Relaxed crystal structures

BaFeO3 (Pm-3m), relaxed in r2SCAN+U:
{"group": "Pm-3m", "cell": {"a": 3.961}, "sites": [["Ba", "1a", 0, 0, 0], ["Fe", "1b", 0.5, 0.5, 0.5], ["O", "3c", 0, 0.5, 0.5]]}

Ba3Fe2O7 (I4/mmm), relaxed in r2SCAN+U:
{"group": "I4/mmm", "cell": {"a": 3.986, "c": 21.063}, "sites": [["Ba", "2b", 0, 0, 0.5], ["Ba", "4e", 0, 0, 0.3176], ["Fe", "4e", 0, 0, 0.0944], ["O", "2a", 0, 0, 0], ["O", "8g", 0, 0.5, 0.0944], ["O", "4e", 0, 0, 0.1856]]}

BaFeO3 (R3m), relaxed in r2SCAN+U:
{"group": "R3m", "cell": {"a": 5.707, "c": 28.046}, "sites": [["Ba", "3a", 0, 0, 0], ["Ba", "3a", 0, 0, 0.1608], ["Ba", "3a", 0, 0, 0.414], ["Ba", "3a", 0, 0, 0.5758], ["Fe", "3a", 0, 0, 0.2844], ["Fe", "3a", 0, 0, 0.6963], ["Fe", "3a", 0, 0, 0.7882], ["Fe", "3a", 0, 0, 0.8818], ["O", "9b", 0.1451, 0.8549, 0.7434], ["O", "9b", 0.1694, 0.8306, 0.914], ["O", "9b", 0.1746, 0.8254, 0.3294], ["O", "9b", 0.1841, 0.8159, 0.4922]]}

Ba3Fe2O7 (Ccce), relaxed in r2SCAN+U:
{"group": "Ccce", "origin": 2, "cell": {"a": 5.71, "b": 20.769, "c": 5.71}, "sites": [["Ba", "4a", 0, 0.25, 0.25], ["Ba", "8f", 0, 0.0681, 0.25], ["Fe", "8f", 0, 0.6556, 0.25], ["O", "4b", 0, 0.25, 0.75], ["O", "8f", 0, 0.5643, 0.25], ["O", "16i", 0.2304, 0.1554, 0.5196]]}

SrFeO3 (R3m), relaxed in r2SCAN+U:
{"group": "R3m", "cell": {"a": 5.507, "c": 27.696}, "sites": [["Sr", "3a", 0, 0, 0], ["Sr", "3a", 0, 0, 0.1636], ["Sr", "3a", 0, 0, 0.4158], ["Sr", "3a", 0, 0, 0.5786], ["Fe", "3a", 0, 0, 0.286], ["Fe", "3a", 0, 0, 0.6966], ["Fe", "3a", 0, 0, 0.7877], ["Fe", "3a", 0, 0, 0.8805], ["O", "9b", 0.1517, 0.8483, 0.743], ["O", "9b", 0.1703, 0.8297, 0.9134], ["O", "9b", 0.1715, 0.8285, 0.3288], ["O", "9b", 0.1776, 0.8224, 0.4914]]}

SrFeO3 (P63/mmc), relaxed in r2SCAN+U:
{"group": "P6_3/mmc", "cell": {"a": 5.481, "c": 13.607}, "sites": [["Sr", "2b", 0, 0, 0.25], ["Sr", "4f", "1/3", "2/3", 0.0906], ["Fe", "2a", 0, 0, 0], ["Fe", "4f", "1/3", "2/3", 0.8438], ["O", "6h", 0.5114, 0.0228, 0.25], ["O", "12k", 0.8328, 0.6656, 0.0821]]}
